Relaxed structures from a DFT study of these cases:
- MoO2Cl2 adsorbed on a full inhibitor layer of butylphosphonic acid (bound by BuPO3H2 → PC4H10O3* + ½ H2; 5.4 per nm²) on bare W(110)
- the reaction [C4H10O3P]H* + MoO2Cl2 → [C4H10O3P]MoOCl2(OH)* at a full inhibitor layer of butylphosphonic acid (bound by BuPO3H2 → PC4H10O3* + ½ H2; 5.4 per nm²) on bare W(110)
- the reaction MoO2Cl2 → MoO2Cl* + Cl* at a full inhibitor layer of butylphosphonic acid (bound by BuPO3H2 → PC4H10O3* + ½ H2; 5.4 per nm²) on bare W(110)
- the reaction MoO2Cl2 → MoOCl2* + O* at a full inhibitor layer of butylphosphonic acid (bound by BuPO3H2 → PC4H10O3* + ½ H2; 5.4 per nm²) on bare W(110)
- MoO2Cl2 adsorbed on a full inhibitor layer of butylphosphonic acid (bound by BuPO3H2 → PC4H10O3* + ½ H2; 5.4 per nm²), less one molecule per cell, on bare W(110)
- the reaction [C4H9O3P]H* + MoO2Cl2 → [C4H9O3P]MoOCl2(OH)* at a full inhibitor layer of butylphosphonic acid (bound by BuPO3H2 → PC4H10O3* + ½ H2; 5.4 per nm²), less one molecule per cell, on bare W(110)
- the reaction MoO2Cl2 → MoO2Cl2* (between the inhibitors) at a full inhibitor layer of butylphosphonic acid (bound by BuPO3H2 → PC4H10O3* + ½ H2; 5.4 per nm²), less one molecule per cell, on bare W(110)
- the reaction MoO2Cl2 → MoO2Cl* + Cl* at a full inhibitor layer of butylphosphonic acid (bound by BuPO3H2 → PC4H10O3* + ½ H2; 5.4 per nm²), less one molecule per cell, on bare W(110)

They can include metastable forms and reference structures, such as a clean host or a free molecule. Learned potentials proposed many of the starting structures, and made any amorphous part.

A slab (C32Cl2H80MoO26P8W84), relaxed in r2SCAN+rVV10 with the first 42 atoms held:
233
Lattice="12.9382 0 0 -5.9863 11.47 0 0 0 32.5" pbc="T T F"
W 3.862 0.273 6
W 11.586 0.819 6
W 6.373 1.365 6
W 1.159 1.912 6
W 8.883 2.458 6
W 3.669 3.004 6
W -1.545 3.55 6
W 6.179 4.096 6
W 0.965 4.643 6
W 8.69 5.189 6
W 3.476 5.735 6
W -1.738 6.281 6
W 5.986 6.827 6
W 0.772 7.374 6
W 8.497 7.92 6
W 3.283 8.466 6
W -1.931 9.012 6
W 5.793 9.558 6
W 0.579 10.104 6
W -4.635 10.651 6
W 3.09 11.197 6
W 0 0 8.235
W 7.724 0.546 8.235
W 2.51 1.092 8.235
W 10.235 1.639 8.235
W 5.021 2.185 8.235
W -0.193 2.731 8.235
W 7.531 3.277 8.235
W 2.317 3.823 8.235
W 10.042 4.37 8.235
W 4.828 4.916 8.235
W -0.386 5.462 8.235
W 7.338 6.008 8.235
W 2.124 6.554 8.235
W -3.09 7.101 8.235
W 4.635 7.647 8.235
W -0.579 8.193 8.235
W 7.145 8.739 8.235
W 1.931 9.285 8.235
W -3.283 9.832 8.235
W 4.441 10.378 8.235
W -0.772 10.924 8.235
W 8.485 7.902 10.444
W -1.935 9.018 10.438
W 0.581 10.109 10.445
W 3.857 0.29 10.469
W 11.591 0.823 10.469
W 6.381 1.375 10.477
W 1.152 1.906 10.472
W 8.905 2.466 10.474
W 3.669 3.01 10.477
W -1.546 3.523 10.462
W 6.177 4.099 10.477
W 0.977 4.651 10.471
W 8.688 5.178 10.478
W 3.478 5.737 10.472
W -1.73 6.275 10.457
W 5.973 6.812 10.479
W 0.784 7.395 10.455
W 3.282 8.457 10.467
W 5.783 9.551 10.479
W -4.643 10.656 10.463
W 3.099 11.206 10.482
W -0.393 5.459 12.55
W 7.721 0.563 12.63
W -0.18 2.698 12.645
W 2.299 3.854 12.634
W -3.075 7.133 12.623
W -0.595 8.197 12.646
W 7.117 8.698 12.644
W -3.306 9.802 12.578
W 4.461 10.359 12.625
W -0.78 10.928 12.618
W 0.031 0.018 12.683
W 2.551 1.061 12.725
W 10.281 1.651 12.747
W 5.036 2.191 12.699
W 7.565 3.278 12.675
W 10.053 4.384 12.693
W 4.798 4.9 12.743
W 7.367 5.983 12.699
W 2.062 6.599 12.675
W 4.585 7.611 12.699
W 1.943 9.338 12.665
O -0.497 8.2 14.717
O 7.061 8.703 14.729
O 1.822 9.315 14.73
O -0.943 10.893 14.719
O 2.787 0.73 14.813
O 10.204 1.59 14.847
O 5.197 2.183 14.799
O 7.564 3.175 14.758
Cl 0.861 3.627 14.755
O 9.925 4.723 14.784
O 4.888 4.979 14.811
O 7.66 5.958 14.782
O 1.573 6.792 14.81
O -3.092 7.223 14.788
O 6.983 11.236 14.803
O 4.432 7.454 14.88
O -3.22 9.753 14.856
H -2.996 8.792 15.079
H 6.558 0.05 15.167
O 7.269 0.744 15.178
P 0.944 8.165 15.237
H 4.488 9.058 15.237
O 4.87 9.987 15.224
P 9.106 5.97 15.285
P -2.356 11.036 15.305
P 6.593 2.204 15.395
P 6.467 9.922 15.4
P 4.497 6.148 15.703
H 2.355 6.209 15.705
H -0.313 0.832 15.792
H 10.525 3.968 15.794
P 10.721 1.829 16.234
O 3.107 5.884 16.398
O 12.13 1.276 16.554
O 10.876 3.348 16.573
H 6.588 6.006 16.608
C 5.648 6.333 17.048
C 0.9 8.357 17.006
C 6.542 2.677 17.129
H 5.824 3.501 17.099
H 8.813 4.694 17.134
C 9.24 5.701 17.053
C 6.953 9.826 17.119
C -2.117 11.047 17.069
H 8.639 1.333 17.249
H -2.621 5.572 17.193
H 5.746 7.408 17.222
H 7.442 8.849 17.184
H 0.092 9.078 17.166
H -5.203 10.586 17.21
H -1.042 11.204 17.18
H 7.524 3.125 17.32
H 3.048 8.309 17.277
H 9.793 0.032 17.398
H 3.374 0.481 17.418
H 0.538 7.428 17.445
H 2.341 9.906 17.376
C 9.677 1.116 17.488
H 2.148 5.375 17.689
C 2.185 8.861 17.661
H -1.913 8.987 17.735
O 3.416 2.884 17.769
H -3.557 9.587 17.772
H -0.826 3.503 17.889
C -2.523 9.872 17.954
O 1.339 0.947 18.143
O -0.695 6.036 18.145
H 7.736 6.905 18.105
H 6.766 0.823 18.239
H 5.12 1.452 18.151
H 4.666 4.751 18.18
C 8.747 6.524 18.238
H 5.123 9.374 18.223
C 6.159 1.737 18.268
C 6.01 10.014 18.303
H 5.673 11.048 18.328
C 5.32 5.609 18.358
H -3.536 7.382 18.395
Mo 1.886 2.538 18.451
O 1.731 5.056 18.537
O -0.218 3.585 18.672
H 6.246 5.21 18.776
C 10.043 1.61 18.891
P 0.18 5.141 18.912
H 3.764 6.933 18.925
H 11.126 1.553 19.045
H 9.78 2.671 18.976
H 8.205 4.7 19.21
C 2.133 8.732 19.182
C 4.665 6.521 19.377
C -2.353 10.291 19.414
C 8.789 5.594 19.456
H 2.094 7.672 19.451
H 7.161 8.682 19.532
H 0.014 8.936 19.539
H 0.878 10.469 19.467
H -1.347 10.696 19.546
C 6.295 2.43 19.623
H 5.684 3.333 19.6
H 9.818 5.244 19.579
H 5.323 7.375 19.573
H 3.068 9.115 19.604
C 6.782 9.709 19.585
H -5.28 10.364 19.605
H -3.037 11.121 19.617
H 8.28 0.766 19.781
H 7.331 2.758 19.771
C 0.945 9.435 19.808
C 9.348 0.823 19.993
H 3.728 11.263 19.981
H -1.999 8.283 20.172
H -3.642 8.874 20.408
C -2.593 9.171 20.411
H 3.647 4.974 20.505
H 7.259 6.577 20.64
H 4.783 1.319 20.698
C 0.24 5.401 20.672
C 4.316 5.819 20.679
C 5.837 1.582 20.802
Cl 2.069 2.571 20.794
C 8.265 6.169 20.762
H 0.574 6.439 20.791
H 6.411 0.658 20.895
H 5.073 9.295 20.87
H 1.01 9.449 20.899
C 5.988 9.895 20.868
H 5.705 10.939 21.007
H -1.487 4.187 21.129
H 1.028 4.756 21.068
H -1.81 5.916 21.111
H 8.902 6.967 21.144
H 5.213 5.431 21.171
C 9.564 1.445 21.364
H 9.134 2.451 21.403
C -1.075 5.163 21.409
H 3.827 6.501 21.379
H -2.34 9.485 21.426
H 8.214 5.392 21.53
H 10.629 1.534 21.596
H 5.944 2.134 21.738
H 6.579 9.598 21.737
H 9.096 0.853 22.154
C -0.883 5.209 22.921
H -0.157 4.442 23.209
H -0.442 6.173 23.199
H 10.292 4.045 23.405
H -2.909 5.789 23.432
C -2.191 5.002 23.672
H -2.037 5.009 24.752

A slab (C32Cl2H80MoO26P8W84), relaxed in r2SCAN+rVV10 with the first 42 atoms held:
233
Lattice="12.9382 0 0 -5.9863 11.47 0 0 0 32.5" pbc="T T F"
W 3.862 0.273 6
W 11.586 0.819 6
W 6.373 1.365 6
W 1.159 1.912 6
W 8.883 2.458 6
W 3.669 3.004 6
W -1.545 3.55 6
W 6.179 4.096 6
W 0.965 4.643 6
W 8.69 5.189 6
W 3.476 5.735 6
W -1.738 6.281 6
W 5.986 6.827 6
W 0.772 7.374 6
W 8.497 7.92 6
W 3.283 8.466 6
W -1.931 9.012 6
W 5.793 9.558 6
W 0.579 10.104 6
W -4.635 10.651 6
W 3.09 11.197 6
W 0 0 8.235
W 7.724 0.546 8.235
W 2.51 1.092 8.235
W 10.235 1.639 8.235
W 5.021 2.185 8.235
W -0.193 2.731 8.235
W 7.531 3.277 8.235
W 2.317 3.823 8.235
W 10.042 4.37 8.235
W 4.828 4.916 8.235
W -0.386 5.462 8.235
W 7.338 6.008 8.235
W 2.124 6.554 8.235
W -3.09 7.101 8.235
W 4.635 7.647 8.235
W -0.579 8.193 8.235
W 7.145 8.739 8.235
W 1.931 9.285 8.235
W -3.283 9.832 8.235
W 4.441 10.378 8.235
W -0.772 10.924 8.235
W 8.484 7.91 10.449
W -1.932 9.02 10.446
W 3.86 0.284 10.472
W 11.582 0.815 10.467
W 6.382 1.368 10.482
W 1.149 1.907 10.461
W 8.902 2.459 10.474
W 3.672 3.005 10.465
W -1.547 3.529 10.465
W 6.182 4.095 10.468
W 0.976 4.659 10.463
W 8.69 5.18 10.475
W 3.48 5.743 10.456
W -1.733 6.288 10.451
W 5.977 6.815 10.48
W 0.78 7.398 10.465
W 3.282 8.46 10.471
W 5.783 9.55 10.485
W 0.578 10.109 10.464
W -4.644 10.656 10.463
W 3.098 11.202 10.488
W 7.725 0.56 12.649
W -0.197 2.692 12.609
W 2.309 3.863 12.599
W -0.376 5.457 12.569
W -3.078 7.142 12.618
W -3.31 9.816 12.584
W 4.458 10.354 12.64
W 0.026 0.021 12.675
W 2.536 1.085 12.707
W 5.04 2.174 12.687
W 7.566 3.277 12.667
W 10.041 4.392 12.663
W 4.811 4.885 12.699
W 7.367 5.994 12.687
W 2.089 6.611 12.67
W 4.602 7.599 12.702
W -0.588 8.184 12.676
W 7.117 8.703 12.663
W 1.941 9.338 12.692
W -0.794 10.923 12.652
W 10.283 1.651 12.763
Cl 0.625 3.959 14.584
O 5.01 4.889 14.726
O 2.728 0.812 14.771
O 5.21 2.153 14.799
O 7.565 3.178 14.76
O 9.843 4.763 14.811
O 7.604 6.002 14.803
O 1.661 6.776 14.777
O -3.116 7.264 14.789
O -0.464 8.143 14.77
O 7.055 8.721 14.792
O 1.816 9.301 14.778
O -1.003 10.923 14.845
O 6.952 11.254 14.812
O 10.353 1.677 14.874
O 4.517 7.363 14.926
O -3.279 9.817 14.853
O 7.334 0.731 15.114
H -3.022 8.872 15.076
H 6.673 0.002 15.197
H 4.467 9.062 15.245
O 4.838 9.985 15.196
P 9.039 6.053 15.298
P 0.988 8.103 15.257
P -2.441 11.121 15.315
P 6.616 2.17 15.368
P 6.435 9.948 15.415
H 10.35 4.185 15.596
H 2.433 6.072 15.637
H -0.165 0.976 15.705
P 4.579 6.009 15.654
P 10.943 2.013 16.222
O 3.169 5.655 16.268
O -0.491 1.631 16.401
O 10.897 3.517 16.551
H 6.463 5.319 16.846
C 1.05 8.122 17.046
C 6.567 2.549 17.125
C 9.228 5.905 17.076
C 5.664 6.022 17.079
H 6.134 7.005 17.093
H 3.208 8.084 17.063
C -2.597 11.225 17.082
H 5.747 3.271 17.197
H -2.635 5.738 17.178
C 6.806 10.005 17.178
H -3.678 11.187 17.249
H 9.991 0.124 17.275
H 7.49 3.113 17.301
H -1.041 4.259 17.316
H 8.761 4.951 17.347
H 7.743 9.445 17.267
H 2.516 9.668 17.321
H 3.665 0.779 17.354
H 8.999 1.556 17.446
H 0.813 7.115 17.397
H 0.239 8.77 17.38
H 7.046 11.051 17.391
C 10.026 1.192 17.511
H 2.303 5.122 17.648
C 2.402 8.609 17.581
H -1.998 9.192 17.588
O -0.5 4.989 17.821
H -3.638 7.931 17.843
C -1.892 10.211 17.981
H -0.819 10.423 18.002
H 7.145 0.716 18.149
C 8.852 6.967 18.104
H 5.529 8.486 18.089
H 5.414 1.041 18.152
C 6.393 1.51 18.228
H 7.776 7.117 18.152
C 5.821 9.527 18.248
H 4.899 10.108 18.192
H 4.52 4.694 18.347
C 4.978 5.688 18.399
O 1.923 5.161 18.562
H 4.153 6.38 18.572
H 11.673 1.153 18.91
C 10.628 1.475 18.888
P 0.492 4.698 18.965
H 10.652 2.559 19.053
C 2.561 8.422 19.085
O 3.352 2.197 19.303
O 0.474 3.222 19.342
H 2.468 7.361 19.331
H -3.536 10.016 19.335
H 6.768 5.077 19.431
H -2.452 6.547 19.404
H 3.571 8.716 19.372
C -2.488 10.329 19.381
C 9.394 6.489 19.458
C 6.477 2.218 19.579
H 5.74 3.022 19.567
H 9.165 5.42 19.554
C 5.919 5.752 19.587
H 6.34 6.758 19.634
H 7.426 9.138 19.59
C 6.483 9.691 19.616
H 1.582 10.276 19.621
H -2.523 11.389 19.626
H 7.461 2.699 19.672
H 0.54 8.863 19.679
H 6.772 10.737 19.749
C 1.548 9.215 19.883
H 3.84 11.207 19.855
C 9.865 0.818 20.026
H 8.828 1.16 20.01
H -0.228 6.695 19.995
Mo 1.953 2.199 20.299
H -1.619 8.545 20.289
C 0.114 5.726 20.373
C -1.769 9.606 20.504
H -3.921 8.285 20.632
H 5.198 0.918 20.726
C 8.896 7.207 20.703
H -0.796 10.054 20.696
O 1.36 0.688 20.832
C 6.204 1.336 20.785
H 5.407 8.182 20.768
C 5.691 9.233 20.832
H 6.912 0.508 20.864
H 4.803 4.416 20.886
H -1.866 4.996 20.878
C 5.217 5.426 20.896
H 1.066 5.896 20.885
H 7.844 7.003 20.894
H 1.713 9.129 20.961
H 4.777 9.811 20.973
H 4.377 6.105 21.068
H 11.533 0.8 21.415
C 10.488 1.118 21.382
C -0.886 5.108 21.35
H -2.347 9.678 21.427
H 10.464 2.192 21.586
H -0.55 4.103 21.617
H -3.482 6.876 21.58
H 6.266 1.914 21.71
H 5.893 5.505 21.75
H 6.295 9.36 21.732
Cl 2.194 3.66 22.093
H 9.954 0.615 22.19
H -1.324 6.956 22.371
C -1.009 5.937 22.622
H -0.016 6.025 23.076
H 9.961 5.219 23.191
C -1.976 5.313 23.618
H -1.643 4.312 23.902
H -2.056 5.91 24.527

A slab (C32H80O24P8W84), relaxed in r2SCAN+rVV10 with the first 42 atoms held:
228
Lattice="12.9382 0 0 -5.9863 11.47 0 0 0 30" pbc="T T F"
W 3.862 0.273 6
W 11.586 0.819 6
W 6.373 1.365 6
W 1.159 1.912 6
W 8.883 2.458 6
W 3.669 3.004 6
W -1.545 3.55 6
W 6.179 4.096 6
W 0.965 4.643 6
W 8.69 5.189 6
W 3.476 5.735 6
W -1.738 6.281 6
W 5.986 6.827 6
W 0.772 7.374 6
W 8.497 7.92 6
W 3.283 8.466 6
W -1.931 9.012 6
W 5.793 9.558 6
W 0.579 10.104 6
W -4.635 10.651 6
W 3.09 11.197 6
W 0 0 8.235
W 7.724 0.546 8.235
W 2.51 1.092 8.235
W 10.235 1.639 8.235
W 5.021 2.185 8.235
W -0.193 2.731 8.235
W 7.531 3.277 8.235
W 2.317 3.823 8.235
W 10.042 4.37 8.235
W 4.828 4.916 8.235
W -0.386 5.462 8.235
W 7.338 6.008 8.235
W 2.124 6.554 8.235
W -3.09 7.101 8.235
W 4.635 7.647 8.235
W -0.579 8.193 8.235
W 7.145 8.739 8.235
W 1.931 9.285 8.235
W -3.283 9.832 8.235
W 4.441 10.378 8.235
W -0.772 10.924 8.235
W -1.934 9.024 10.448
W 3.857 0.287 10.479
W 11.584 0.815 10.458
W 6.375 1.366 10.485
W 1.144 1.904 10.453
W 8.903 2.464 10.47
W 3.662 3.006 10.477
W -1.546 3.529 10.453
W 6.183 4.099 10.47
W 0.978 4.657 10.462
W 8.694 5.184 10.478
W 3.487 5.745 10.457
W -1.727 6.28 10.457
W 5.979 6.817 10.482
W 0.785 7.398 10.467
W 8.484 7.913 10.455
W 3.277 8.453 10.473
W 5.783 9.549 10.485
W 0.575 10.103 10.466
W -4.642 10.659 10.472
W 3.09 11.194 10.485
W 7.705 0.537 12.633
W -0.182 2.727 12.591
W 2.307 3.821 12.584
W -0.385 5.434 12.564
W -3.067 7.151 12.617
W -3.307 9.828 12.591
W 4.441 10.343 12.613
W 0.008 0.02 12.669
W 2.523 1.109 12.741
W 10.266 1.65 12.707
W 5.036 2.184 12.703
W 7.571 3.279 12.653
W 10.063 4.39 12.705
W 4.831 4.89 12.698
W 7.378 6 12.699
W 2.081 6.552 12.679
W 4.604 7.61 12.702
W -0.582 8.185 12.669
W 7.115 8.712 12.677
W 1.941 9.315 12.713
W -0.796 10.918 12.66
O 7.593 3.169 14.733
O 2.747 0.808 14.778
O 10.082 1.433 14.782
O 5.221 2.179 14.837
O 9.894 4.786 14.779
O 5.06 4.928 14.75
O 7.645 6.015 14.806
O 1.647 6.666 14.802
O -3.092 7.286 14.771
O -0.464 8.076 14.766
O 7.111 8.761 14.824
O 1.823 9.202 14.804
O 6.932 11.297 14.824
O 4.524 7.4 14.915
O -3.263 9.828 14.911
O -0.985 10.914 14.852
H -3 8.872 15.096
H 6.584 0.033 15.189
O 7.299 0.72 15.15
P 9.098 6.044 15.268
P 0.983 8.005 15.265
H 4.58 8.987 15.296
P -2.415 11.129 15.342
P 6.639 2.185 15.372
O 4.9 9.935 15.358
P 6.493 9.978 15.47
H -0.341 1.045 15.555
H 2.489 6.004 15.719
P 4.644 6.063 15.662
H 10.136 3.913 15.769
O -0.735 1.805 16.124
P 10.629 1.833 16.118
O 3.267 5.688 16.341
H 0.129 3.156 16.631
O 10.274 3.252 16.587
H 6.57 5.456 16.845
H 6.241 7.147 16.996
C 6.721 2.63 17.113
H 3.12 4.056 17.071
H -2.575 5.603 17.131
C 9.316 5.914 17.051
C 5.771 6.164 17.061
C 1 7.988 17.066
H 3.152 8.161 17.113
C -2.524 11.397 17.096
H 3.785 0.97 17.188
H 7.758 2.97 17.223
H 6.097 3.527 17.156
O 0.629 3.822 17.158
C 6.965 10.138 17.208
H 4.25 11.242 17.205
H 8.887 0.866 17.288
H -4.975 9.691 17.257
H -3.596 11.464 17.301
C 9.973 0.808 17.411
H 8.737 5.048 17.386
H 0.859 6.947 17.381
H 0.124 8.548 17.401
H -5.825 11.213 17.373
H 2.31 9.653 17.454
H -3.354 7.981 17.622
C 2.293 8.574 17.648
O 3.034 3.278 17.669
C 9.11 7.076 18.011
H -2.052 9.465 17.982
H 8.05 7.304 18.131
C -1.837 10.528 18.14
H -0.75 10.632 18.071
H 6.894 0.775 18.237
P 1.555 3.127 18.236
H 5.293 1.51 18.283
C 6.36 1.732 18.289
H 6.015 8.508 18.298
H 5.09 9.98 18.293
H 4.676 4.912 18.438
C 5.139 5.903 18.426
C 6.108 9.593 18.354
O 1.239 1.728 18.582
H 4.323 6.608 18.597
C 10.402 1.28 18.799
H 11.487 1.177 18.912
H 10.193 2.351 18.894
C 2.455 8.31 19.141
H 1.582 5.272 19.244
H -2.114 6.741 19.261
H 2.448 7.229 19.319
H 6.974 5.329 19.406
C -3.206 6.69 19.361
H 6.18 3.433 19.544
H 9.507 5.633 19.549
H 3.442 8.662 19.461
C -2.337 10.955 19.522
H 3.72 0.575 19.597
C 6.704 2.477 19.578
H 7.775 2.722 19.574
H -0.736 4.267 19.58
C 1.42 4.258 19.625
C 6.127 6.003 19.577
H 6.553 7.006 19.598
H -3.411 10.758 19.57
H 8.596 0.644 19.748
H 0.392 8.567 19.743
H 7.774 9.613 19.678
C 6.749 9.991 19.684
H 6.843 11.081 19.72
H 1.348 10.044 19.795
H 3.884 10.932 19.815
C 9.672 0.533 19.903
C 1.378 8.967 19.983
H 2.236 4.039 20.323
C 0.064 4.143 20.32
H -3.562 8.58 20.365
C -3.662 7.513 20.554
H -1.597 9.223 20.613
H -0.044 3.129 20.718
C -1.621 10.31 20.697
H 8.23 7.318 20.794
H -0.59 10.651 20.767
H 5.266 1.587 20.932
C 6.34 1.77 20.872
H 5.064 4.69 20.943
C 5.472 5.703 20.919
C 6.051 9.477 20.937
H 6.846 0.808 20.969
H -0.111 6.172 21.015
H 5.993 8.388 20.953
H 5.034 9.857 21.029
H 4.643 6.392 21.105
H 1.543 8.817 21.052
C 10.045 1.029 21.291
H 9.792 2.088 21.404
C -0.121 5.16 21.439
H -3.071 7.281 21.442
H 11.12 0.928 21.466
H -2.276 4.949 21.549
H -2.117 10.557 21.639
H 6.624 2.376 21.736
H 6.179 5.798 21.746
H 6.596 9.787 21.831
H 9.523 0.476 22.074
H 0.735 5.109 22.122
C -1.411 4.931 22.216
H -1.397 3.955 22.708
H -1.564 5.692 22.983

A slab (C32Cl2H80MoO26P8W84, net moment 1 μB), relaxed in r2SCAN+rVV10 with the first 42 atoms held:
233
Lattice="12.9382 0 0 -5.9863 11.47 0 0 0 32.5" pbc="T T F"
W 3.862 0.273 6
W 11.586 0.819 6
W 6.373 1.365 6
W 1.159 1.912 6
W 8.883 2.458 6
W 3.669 3.004 6
W -1.545 3.55 6
W 6.179 4.096 6
W 0.965 4.643 6
W 8.69 5.189 6
W 3.476 5.735 6
W -1.738 6.281 6
W 5.986 6.827 6
W 0.772 7.374 6
W 8.497 7.92 6
W 3.283 8.466 6
W -1.931 9.012 6
W 5.793 9.558 6
W 0.579 10.104 6
W -4.635 10.651 6
W 3.09 11.197 6
W 0 0 8.235
W 7.724 0.546 8.235
W 2.51 1.092 8.235
W 10.235 1.639 8.235
W 5.021 2.185 8.235
W -0.193 2.731 8.235
W 7.531 3.277 8.235
W 2.317 3.823 8.235
W 10.042 4.37 8.235
W 4.828 4.916 8.235
W -0.386 5.462 8.235
W 7.338 6.008 8.235
W 2.124 6.554 8.235
W -3.09 7.101 8.235
W 4.635 7.647 8.235
W -0.579 8.193 8.235
W 7.145 8.739 8.235
W 1.931 9.285 8.235
W -3.283 9.832 8.235
W 4.441 10.378 8.235
W -0.772 10.924 8.235
W 8.484 7.91 10.449
W -1.932 9.02 10.446
W 3.86 0.284 10.472
W 11.582 0.815 10.468
W 6.382 1.368 10.482
W 1.149 1.907 10.461
W 8.902 2.459 10.474
W 3.672 3.005 10.465
W -1.547 3.529 10.465
W 6.182 4.095 10.468
W 0.976 4.659 10.463
W 8.69 5.181 10.475
W 3.479 5.743 10.456
W -1.733 6.287 10.451
W 5.977 6.815 10.48
W 0.78 7.398 10.465
W 3.282 8.46 10.472
W 5.783 9.55 10.484
W 0.578 10.109 10.465
W -4.644 10.656 10.463
W 3.098 11.202 10.488
W 7.725 0.56 12.648
W -0.197 2.692 12.609
W 2.309 3.863 12.599
W -0.376 5.456 12.568
W -3.078 7.141 12.618
W -3.31 9.816 12.584
W 4.458 10.354 12.639
W 0.026 0.021 12.675
W 2.536 1.085 12.706
W 5.041 2.174 12.687
W 7.566 3.277 12.667
W 10.04 4.392 12.663
W 4.811 4.885 12.7
W 7.366 5.994 12.687
W 2.089 6.61 12.669
W 4.602 7.599 12.703
W -0.588 8.184 12.676
W 7.116 8.703 12.662
W 1.941 9.337 12.692
W -0.794 10.922 12.652
W 10.283 1.651 12.764
Cl 0.623 3.959 14.584
O 5.008 4.888 14.727
O 2.728 0.811 14.771
O 5.21 2.153 14.799
O 7.564 3.178 14.76
O 9.844 4.764 14.812
O 7.604 6.001 14.803
O 1.661 6.775 14.777
O -3.116 7.262 14.789
O -0.464 8.143 14.77
O 7.054 8.721 14.791
O 1.817 9.3 14.778
O -1.002 10.922 14.845
O 6.952 11.253 14.812
O 10.355 1.679 14.875
O 4.517 7.362 14.927
O -3.279 9.816 14.853
O 7.333 0.731 15.114
H -3.022 8.87 15.076
H 6.672 0.002 15.197
H 4.466 9.062 15.243
O 4.838 9.985 15.195
P 9.038 6.053 15.297
P 0.988 8.102 15.257
P -2.44 11.12 15.314
P 6.616 2.17 15.368
P 6.434 9.948 15.414
H 10.352 4.186 15.597
H 2.432 6.072 15.638
H -0.164 0.976 15.705
P 4.578 6.009 15.656
P 10.944 2.014 16.222
O 3.167 5.655 16.27
O -0.49 1.63 16.401
O 10.9 3.518 16.552
H 6.463 5.318 16.846
C 1.05 8.122 17.046
C 6.567 2.55 17.126
C 9.227 5.904 17.076
C 5.664 6.021 17.079
H 6.134 7.005 17.093
H 3.209 8.086 17.063
C -2.596 11.224 17.081
H 5.746 3.271 17.198
H -2.636 5.737 17.178
C 6.806 10.004 17.178
H -3.677 11.185 17.249
H 9.99 0.126 17.276
H 7.489 3.115 17.301
H -1.04 4.259 17.321
H 8.759 4.951 17.347
H 7.743 9.444 17.265
H 2.516 9.669 17.319
H 3.667 0.777 17.353
H 9 1.559 17.446
H 0.814 7.115 17.398
H 0.239 8.77 17.38
H 7.048 11.05 17.389
C 10.027 1.193 17.512
C 2.402 8.61 17.58
H -1.995 9.19 17.586
H 2.302 5.129 17.653
O -0.503 4.989 17.829
H -3.636 7.93 17.841
C -1.89 10.21 17.98
H -0.817 10.422 18.002
H 7.148 0.718 18.149
C 8.853 6.968 18.103
H 7.777 7.119 18.15
H 5.528 8.487 18.09
H 5.416 1.04 18.152
C 6.395 1.51 18.229
C 5.821 9.528 18.248
H 4.9 10.111 18.191
H 4.521 4.693 18.349
C 4.978 5.688 18.4
O 1.922 5.167 18.566
H 4.153 6.38 18.573
H 11.673 1.151 18.911
C 10.628 1.477 18.889
P 0.492 4.702 18.971
H 10.654 2.56 19.053
C 2.561 8.424 19.084
O 3.358 2.2 19.297
H 2.469 7.364 19.331
H -3.535 10.012 19.334
O 0.477 3.227 19.352
H 6.769 5.079 19.431
H -2.452 6.549 19.404
H 3.571 8.719 19.371
C -2.487 10.327 19.38
C 9.394 6.491 19.457
C 6.478 2.218 19.58
H 5.741 3.022 19.568
H 9.166 5.421 19.554
C 5.92 5.753 19.587
H 6.34 6.76 19.634
H 7.426 9.139 19.588
C 6.484 9.693 19.615
H 1.583 10.278 19.62
H -2.523 11.387 19.624
H 7.461 2.7 19.673
H 0.541 8.865 19.678
H 6.774 10.739 19.748
C 1.549 9.217 19.882
H 3.839 11.209 19.856
C 9.864 0.82 20.026
H 8.827 1.162 20.009
H -0.234 6.7 19.999
Mo 1.958 2.192 20.295
H -1.617 8.544 20.289
C 0.109 5.731 20.378
C -1.768 9.605 20.504
H -3.922 8.287 20.631
H 5.2 0.916 20.725
C 8.896 7.209 20.702
H -0.795 10.053 20.695
O 1.354 0.686 20.834
C 6.205 1.335 20.785
H 5.407 8.185 20.769
C 5.692 9.236 20.832
H 6.914 0.508 20.864
H 4.806 4.417 20.888
H -1.872 4.998 20.879
C 5.219 5.427 20.897
H 1.059 5.903 20.89
H 7.843 7.004 20.893
H 1.714 9.131 20.959
H 4.78 9.816 20.974
H 4.38 6.107 21.069
H 11.531 0.801 21.418
C 10.486 1.121 21.382
C -0.893 5.111 21.353
H -2.346 9.678 21.427
H 10.463 2.195 21.586
H -0.555 4.107 21.62
H -3.483 6.879 21.579
H 6.266 1.912 21.71
H 6.297 9.363 21.732
H 5.895 5.508 21.751
Cl 2.184 3.675 22.08
H 9.951 0.619 22.191
H -1.334 6.959 22.374
C -1.019 5.94 22.626
H -0.027 6.028 23.081
H 9.95 5.217 23.191
C -1.987 5.314 23.619
H -1.653 4.314 23.904
H -2.07 5.912 24.528
